Relaxed crystal structures

Cr6Pt (C2/m), relaxed in r2SCAN:
{"group": "C2/m", "cell": {"a": 5.241, "b": 8.348, "c": 4.844, "beta": 100.99}, "sites": [["Cr", "4i", 0.2418, 0, 0.5446], ["Cr", "8j", 0.1264, 0.2726, 0.7548], ["Pt", "2a", 0, 0, 0]]}

Cr6Pt (C2/m), relaxed in r2SCAN:
{"group": "C2/m", "cell": {"a": 8.985, "b": 4.237, "c": 5.044, "beta": 95.08}, "sites": [["Pt", "2a", 0, 0, 0], ["Cr", "4i", 0.143, 0, 0.5594], ["Cr", "4i", 0.2953, 0, 0.1388], ["Cr", "4i", 0.4216, 0, 0.6985]]}

Cr6Pt (I4/mmm), relaxed in r2SCAN:
{"group": "I4/mmm", "cell": {"a": 3, "c": 21.131}, "sites": [["Pt", "2a", 0, 0, 0], ["Cr", "4e", 0.5, 0.5, 0.0786], ["Cr", "4e", 0, 0, 0.1447], ["Cr", "4e", 0.5, 0.5, 0.2156]]}

Cr6Pt (C2/m), relaxed in r2SCAN:
{"group": "C2/m", "cell": {"a": 52.707, "b": 4.079, "c": 2.63, "beta": 89.84}, "sites": [["Pt", "2a", 0, 0, 0], ["Cr", "4i", 0.5258, 0, 0.4964], ["Pt", "4i", 0.0521, 0, 0.9922], ["Cr", "4i", 0.577, 0, 0.4902], ["Cr", "4i", 0.1011, 0, 0.8574], ["Cr", "4i", 0.6235, 0, 0.1792], ["Cr", "4i", 0.1468, 0, 0.5103], ["Cr", "4i", 0.6696, 0, 0.8415], ["Cr", "4i", 0.1926, 0, 0.1729], ["Cr", "4i", 0.7156, 0, 0.5038], ["Cr", "4i", 0.2385, 0, 0.8345]]}

Cr6Pt (C2/m), relaxed in r2SCAN:
{"group": "C2/m", "cell": {"a": 122.659, "b": 4.073, "c": 2.63, "beta": 90.79}, "sites": [["Pt", "2a", 0, 0, 0], ["Cr", "4i", 0.511, 0, 0.5065], ["Pt", "4i", 0.022, 0, 0.0127], ["Cr", "4i", 0.533, 0, 0.5217], ["Pt", "4i", 0.044, 0, 0.0304], ["Cr", "4i", 0.5551, 0, 0.5355], ["Pt", "4i", 0.0663, 0, 0.0412], ["Cr", "4i", 0.5771, 0, 0.5491], ["Cr", "4i", 0.0875, 0, 0.9245], ["Cr", "4i", 0.5971, 0, 0.2537], ["Cr", "4i", 0.1071, 0, 0.5929], ["Cr", "4i", 0.617, 0, 0.9316], ["Cr", "4i", 0.1268, 0, 0.2706], ["Cr", "4i", 0.6367, 0, 0.609], ["Cr", "4i", 0.1466, 0, 0.9474], ["Cr", "4i", 0.6564, 0, 0.2859], ["Cr", "4i", 0.1663, 0, 0.6242], ["Cr", "4i", 0.6761, 0, 0.9626], ["Cr", "4i", 0.186, 0, 0.3009], ["Cr", "4i", 0.6958, 0, 0.6393], ["Cr", "4i", 0.2057, 0, 0.9776], ["Cr", "4i", 0.7155, 0, 0.3159], ["Cr", "4i", 0.2254, 0, 0.6542], ["Cr", "4i", 0.7352, 0, 0.9925], ["Cr", "4i", 0.2451, 0, 0.3308]]}

Cr6Pt (C2/m), relaxed in r2SCAN:
{"group": "C2/m", "cell": {"a": 87.461, "b": 4.11, "c": 5.238, "beta": 88.79}, "sites": [["Cr", "4i", 0, 0, 0.25], ["Cr", "4i", 0.5138, 0, 0.4113], ["Cr", "4i", 0.5138, 0, 0.9113], ["Cr", "4i", 0.0276, 0, 0.5727], ["Cr", "4i", 0.0276, 0, 0.0727], ["Cr", "4i", 0.5414, 0, 0.734], ["Cr", "4i", 0.5414, 0, 0.234], ["Cr", "4i", 0.0552, 0, 0.8954], ["Cr", "4i", 0.0552, 0, 0.3954], ["Cr", "4i", 0.5691, 0, 0.0568], ["Cr", "4i", 0.5691, 0, 0.5567], ["Cr", "4i", 0.0829, 0, 0.2181], ["Cr", "4i", 0.0829, 0, 0.7181], ["Cr", "4i", 0.5967, 0, 0.3795], ["Cr", "4i", 0.5967, 0, 0.8795], ["Cr", "4i", 0.1105, 0, 0.5408], ["Cr", "4i", 0.1106, 0, 0.0407], ["Cr", "4i", 0.6244, 0, 0.703], ["Cr", "4i", 0.6244, 0, 0.2019], ["Cr", "4i", 0.1383, 0, 0.8628], ["Cr", "4i", 0.1382, 0, 0.3636], ["Cr", "4i", 0.6524, 0, 0.0252], ["Cr", "4i", 0.6517, 0, 0.5279], ["Cr", "4i", 0.1654, 0, 0.1799], ["Cr", "4i", 0.1664, 0, 0.6797], ["Pt", "4i", 0.6805, 0, 0.3743], ["Cr", "4i", 0.681, 0, 0.8713], ["Pt", "4i", 0.1965, 0, 0.6248], ["Cr", "4i", 0.1958, 0, 0.1221], ["Pt", "4i", 0.7117, 0, 0.878], ["Cr", "4i", 0.7115, 0, 0.3774], ["Pt", "4i", 0.227, 0, 0.1264], ["Cr", "4i", 0.2271, 0, 0.6271], ["Pt", "4i", 0.7423, 0, 0.376], ["Cr", "4i", 0.7424, 0, 0.876]]}

Cr6Pt (R-3), relaxed in r2SCAN:
{"group": "R-3", "cell": {"a": 11.291, "c": 2.63}, "sites": [["Pt", "3a", 0, 0, 0], ["Cr", "18f", 0.2407, 0.048, 0.3511]]}

Cr6Pt (P4/mmm), relaxed in r2SCAN:
{"group": "P4/mmm", "cell": {"a": 4.126, "c": 66.226}, "sites": [["Cr", "1b", 0, 0, 0.5], ["Cr", "1d", 0.5, 0.5, 0.5], ["Cr", "2f", 0, 0.5, 0], ["Cr", "2g", 0, 0, 0.0224], ["Cr", "2g", 0, 0, 0.0671], ["Cr", "2g", 0, 0, 0.1119], ["Cr", "2g", 0, 0, 0.1566], ["Cr", "2g", 0, 0, 0.2014], ["Cr", "2g", 0, 0, 0.2462], ["Cr", "2g", 0, 0, 0.2914], ["Cr", "2g", 0, 0, 0.3406], ["Cr", "2g", 0, 0, 0.3926], ["Cr", "2g", 0, 0, 0.4461], ["Cr", "2h", 0.5, 0.5, 0.0224], ["Cr", "2h", 0.5, 0.5, 0.0671], ["Cr", "2h", 0.5, 0.5, 0.1119], ["Cr", "2h", 0.5, 0.5, 0.1566], ["Cr", "2h", 0.5, 0.5, 0.2014], ["Cr", "2h", 0.5, 0.5, 0.2462], ["Cr", "2h", 0.5, 0.5, 0.2911], ["Cr", "2h", 0.5, 0.5, 0.3371], ["Cr", "2h", 0.5, 0.5, 0.3925], ["Cr", "2h", 0.5, 0.5, 0.4464], ["Cr", "4i", 0, 0.5, 0.0448], ["Cr", "4i", 0, 0.5, 0.0895], ["Cr", "4i", 0, 0.5, 0.1342], ["Cr", "4i", 0, 0.5, 0.179], ["Cr", "4i", 0, 0.5, 0.2238], ["Cr", "4i", 0, 0.5, 0.2685], ["Cr", "4i", 0, 0.5, 0.3128], ["Pt", "4i", 0, 0.5, 0.3652], ["Pt", "4i", 0, 0.5, 0.4194], ["Pt", "4i", 0, 0.5, 0.4731]]}
